Relaxed structures: Fm-3m Au(111) on I4/mmm Dy2O2Te(103)

9 cells of Au(111) on 2 of Dy2O2Te(103), with [1-32] along [010]; the film is strained by +2.3% and −1.5% in the plane and −0.5% along its normal. The learned potential PET-MAD placed the film on the substrate, for up to three pairs of terminations. DFT then relaxed up to 6 Å on each side of the interface, with the rest of the substrate held and the rest of the film rigid, and the same atoms of each slab alone.

The interface (Au45Dy32O32Te16), relaxed in r2SCAN+rVV10:
125
Lattice="-7.797 0 0 -1.9493 -8.5114 0 0 0 46.08" pbc="T T F"
O -7.796 -1.936 6.579
O -3.897 -1.936 6.579
Te -5.855 -6.76 7.24
Te -1.957 -6.76 7.24
Dy -5.851 -1.149 7.297
Dy -1.952 -1.149 7.297
Dy -7.799 -4.039 7.362
Dy -3.9 -4.039 7.362
O -5.849 -3.223 8.021
O -1.95 -3.223 8.021
O -7.797 -4.506 9.48
O -3.898 -4.506 9.48
Dy -7.798 -6.677 10.043
Dy -3.9 -6.677 10.043
Te -7.795 -0.936 10.083
Te -3.897 -0.936 10.083
Dy -5.849 -3.745 10.225
Dy -1.95 -3.745 10.225
O -5.848 -5.875 10.833
O -1.949 -5.875 10.833
O -7.797 -7.216 12.234
O -3.898 -7.216 12.234
Te -7.797 -3.63 12.943
Te -3.898 -3.63 12.943
Dy -5.848 -0.833 12.905
Dy -1.949 -0.833 12.905
Dy -5.848 -6.428 12.98
Dy -1.949 -6.428 12.98
O -7.797 -0.044 13.651
O -3.898 -0.044 13.651
O -5.848 -1.384 15.067
O -1.949 -1.384 15.067
Dy -5.848 -3.511 15.738
Dy -1.949 -3.511 15.738
Te -7.797 -6.309 15.775
Te -3.898 -6.309 15.775
Dy -7.797 -0.595 15.813
Dy -3.898 -0.595 15.813
O -7.797 -2.723 16.483
O -3.898 -2.723 16.483
O -5.848 -4.062 17.9
O -1.949 -4.062 17.9
Dy -5.848 -6.19 18.57
Dy -1.949 -6.19 18.57
Dy -7.797 -3.273 18.645
Dy -3.898 -3.273 18.645
Te -5.848 -0.476 18.608
Te -1.949 -0.476 18.608
O -7.797 -5.401 19.316
O -3.898 -5.401 19.316
O -5.848 -6.74 20.732
O -1.949 -6.74 20.732
Te -5.848 -3.154 21.441
Te -1.949 -3.154 21.441
Dy -7.797 -0.357 21.403
Dy -3.898 -0.357 21.403
Dy -7.797 -5.952 21.478
Dy -3.898 -5.952 21.478
O -7.797 -8.08 22.149
O -3.898 -8.08 22.149
O -7.797 -0.893 23.567
O -3.893 -0.889 23.582
Te -1.957 -5.817 24.24
Dy -7.802 -3.018 24.243
Dy -3.888 -3.02 24.249
Te -5.856 -5.886 24.316
Dy -5.849 -0.111 24.309
Dy -1.941 -0.1 24.314
O -5.841 -2.231 24.966
O -1.95 -2.215 24.986
O -7.792 -3.548 26.386
O -3.894 -3.546 26.404
Dy -7.79 -5.693 27.043
Te -9.707 -8.425 27.058
Dy -3.885 -5.684 27.094
Dy -5.85 -2.791 27.14
Dy -1.938 -2.802 27.164
Te -5.825 -8.495 27.325
O -5.854 -4.926 27.633
O -1.926 -4.948 27.61
Au -2.706 -0.998 29.816
Au -7.724 -0.006 29.84
Au -6.869 -7.565 29.858
Au -8.335 -2.816 29.932
Au -3.983 -6.606 30.018
Au -8.981 -5.624 29.995
Au -6.204 -4.715 29.985
Au -3.42 -3.772 29.967
Au -5.555 -1.885 29.984
Au -3.517 -8.256 32.284
Au -8.486 -7.303 32.254
Au -5.694 -6.35 32.31
Au -7.839 -4.433 32.335
Au -5.042 -3.499 32.342
Au -2.223 -2.528 32.293
Au -7.189 -1.572 32.319
Au -4.364 -0.648 32.299
Au -2.86 -5.38 32.351
Au -5.18 -7.947 34.649
Au -2.364 -7.001 34.649
Au -7.346 -6.056 34.649
Au -4.53 -5.11 34.649
Au -1.715 -4.164 34.649
Au -6.696 -3.219 34.649
Au -3.881 -2.273 34.649
Au -1.065 -1.327 34.649
Au -6.046 -0.382 34.649
Au -6.842 -7.637 37.005
Au -4.027 -6.691 37.005
Au -9.008 -5.746 37.005
Au -6.193 -4.8 37.005
Au -3.377 -3.854 37.005
Au -8.358 -2.909 37.005
Au -5.543 -1.963 37.005
Au -2.727 -1.017 37.005
Au -7.709 -0.071 37.005
Au -3.524 -8.277 39.417
Au -8.505 -7.331 39.417
Au -5.689 -6.385 39.417
Au -2.874 -5.44 39.417
Au -7.855 -4.494 39.417
Au -5.04 -3.548 39.417
Au -2.224 -2.602 39.417
Au -7.206 -1.657 39.417
Au -4.39 -0.711 39.417

The strained slab of Fm-3m Au(111) alone (Au45), relaxed in r2SCAN+rVV10:
45
Lattice="-7.797 0 0 -1.9493 -8.5114 0 0 0 23.04" pbc="T T F"
Au -6.777 -7.574 6.814
Au -3.961 -6.628 6.814
Au -8.942 -5.682 6.814
Au -6.127 -4.737 6.814
Au -3.311 -3.79 6.814
Au -8.292 -2.845 6.814
Au -5.477 -1.899 6.813
Au -2.661 -0.953 6.814
Au -7.643 -0.008 6.813
Au -3.475 -8.225 9.189
Au -8.457 -7.279 9.189
Au -5.642 -6.334 9.189
Au -2.826 -5.388 9.189
Au -7.807 -4.442 9.189
Au -4.991 -3.497 9.189
Au -2.175 -2.551 9.189
Au -7.157 -1.605 9.189
Au -4.341 -0.66 9.189
Au -5.166 -7.935 11.527
Au -2.351 -6.989 11.527
Au -7.332 -6.044 11.527
Au -4.517 -5.098 11.527
Au -1.701 -4.152 11.527
Au -6.682 -3.207 11.527
Au -3.867 -2.261 11.527
Au -1.051 -1.315 11.527
Au -6.033 -0.369 11.527
Au -6.829 -7.625 13.884
Au -4.013 -6.679 13.884
Au -8.995 -5.734 13.884
Au -6.179 -4.788 13.884
Au -3.363 -3.842 13.884
Au -8.345 -2.897 13.884
Au -5.529 -1.951 13.884
Au -2.714 -1.005 13.884
Au -7.695 -0.059 13.884
Au -3.51 -8.265 16.295
Au -8.491 -7.319 16.295
Au -5.676 -6.373 16.295
Au -2.86 -5.428 16.295
Au -7.842 -4.482 16.295
Au -5.026 -3.536 16.295
Au -2.21 -2.59 16.295
Au -7.192 -1.645 16.295
Au -4.376 -0.699 16.295
